Relaxed structures from a DFT study of the reaction Cu(acac)2* → Cu(CH3C(O)CHC(CH2)O)(acac)* + H* on Al-terminated θ-CuAl2(001) precovered with 3.8 CH3 per nm²

They can include metastable forms and reference structures, such as a clean host or a free molecule. Learned potentials proposed many of the starting structures, and made any amorphous part.

A slab (Al80C7Cu30H21), relaxed in rev-vdW-DF2 with the first 60 atoms held:
138
Lattice="13.5152 0 0 0 13.5152 0 0 0 25" pbc="T T F"
Al 2.275 0.068 6
Al 5.474 0.428 6
Al 13.447 2.275 6
Al 3.131 2.635 6
Al 7.681 2.771 6
Al 10.88 3.131 6
Al 5.338 4.978 6
Al 8.537 5.338 6
Al 13.087 5.474 6
Al 2.771 5.834 6
Al 10.744 7.681 6
Al 0.428 8.041 6
Al 4.978 8.177 6
Al 8.177 8.537 6
Al 2.635 10.384 6
Al 5.834 10.744 6
Al 10.384 10.88 6
Al 0.068 11.24 6
Al 8.041 13.087 6
Al 11.24 13.447 6
Cu 0 0 7.218
Cu 9.461 1.352 7.218
Cu 5.406 2.703 7.218
Cu 1.352 4.055 7.218
Cu 10.812 5.406 7.218
Cu 6.758 6.758 7.218
Cu 2.703 8.109 7.218
Cu 12.164 9.461 7.218
Cu 8.109 10.812 7.218
Cu 4.055 12.164 7.218
Al 3.987 0.924 8.435
Al 7.186 1.284 8.435
Al 11.736 1.419 8.435
Al 1.419 1.779 8.435
Al 9.393 3.627 8.435
Al 12.591 3.987 8.435
Al 3.627 4.122 8.435
Al 6.826 4.482 8.435
Al 1.284 6.33 8.435
Al 4.482 6.69 8.435
Al 9.033 6.826 8.435
Al 12.232 7.186 8.435
Al 6.69 9.033 8.435
Al 9.889 9.393 8.435
Al 0.924 9.529 8.435
Al 4.122 9.889 8.435
Al 12.096 11.736 8.435
Al 1.779 12.096 8.435
Al 6.33 12.232 8.435
Al 9.529 12.591 8.435
Cu 0 0 9.653
Cu 9.461 1.352 9.653
Cu 5.406 2.703 9.653
Cu 1.352 4.055 9.653
Cu 10.812 5.406 9.653
Cu 6.758 6.758 9.653
Cu 2.703 8.109 9.653
Cu 12.164 9.461 9.653
Cu 8.109 10.812 9.653
Cu 4.055 12.164 9.653
Al 2.299 0.091 10.785
Al 5.501 0.438 10.809
Al 13.405 2.293 10.793
Al 3.137 2.614 10.789
Al 10.822 3.145 10.848
Al 5.35 4.972 10.812
Al 8.504 5.236 10.805
Al 2.766 5.847 10.802
Al 10.753 7.67 10.802
Al 5.004 8.259 10.802
Al 8.178 8.54 10.796
Al 2.683 10.374 10.836
Al 10.393 10.918 10.773
Al 0.109 11.23 10.79
Al 8.024 13.117 10.818
Al 11.22 13.445 10.801
Al 13.097 5.526 10.853
Al 0.42 7.992 10.861
Al 5.833 10.74 10.901
Al 7.676 2.746 10.986
Cu 0 0.006 12.107
Cu 1.353 4.083 12.122
Cu 10.819 5.389 12.12
Cu 6.756 6.761 12.104
Cu 2.692 8.139 12.129
Cu 12.167 9.434 12.115
Cu 8.08 10.808 12.119
Cu 4.07 12.136 12.127
Cu 9.432 1.38 12.169
Cu 5.461 2.712 12.17
Al 4.465 6.667 12.947
Al 12.626 3.886 13.015
Al 3.627 4.109 13.034
Al 9.043 6.855 12.958
Al 9.89 9.416 13.019
Al 0.888 9.648 13.019
Al 6.383 12.437 13.011
Al 4.01 0.911 13.1
Al 11.761 1.384 13.08
Al 1.519 1.752 13.054
Al 12.02 11.757 13.06
Al 1.765 12.155 13.069
Al 9.533 12.589 13.089
Al 1.744 6.194 13.418
Al 11.775 7.323 13.41
Al 7.125 8.883 13.399
Al 7.25 1.425 13.51
Al 9.912 3.47 13.491
Al 6.373 4.665 13.463
Al 3.595 10.071 13.474
C 6.511 4.956 15.436
C 1.614 6.333 15.401
C 11.935 7.235 15.394
C 6.961 8.969 15.381
C 3.799 9.94 15.449
C 7.28 1.459 15.509
C 9.894 3.762 15.462
H 10.72 4.448 15.704
H 7.361 5.608 15.685
H 1.21 7.298 15.738
H 6.653 9.962 15.736
H 7.766 0.528 15.847
H 8.966 4.203 15.846
H 1.01 5.526 15.842
H 5.594 5.481 15.751
H 2.639 6.242 15.798
H 12.383 6.299 15.753
H 10.916 7.301 15.806
H 12.52 8.076 15.796
H 6.269 8.218 15.787
H 7.963 8.759 15.79
H 4.137 8.946 15.775
H 6.241 1.439 15.879
H 2.805 10.117 15.887
H 4.489 10.695 15.852
H 7.8 2.301 15.978
H 10.068 2.811 15.988
H 6.585 4.03 16.021
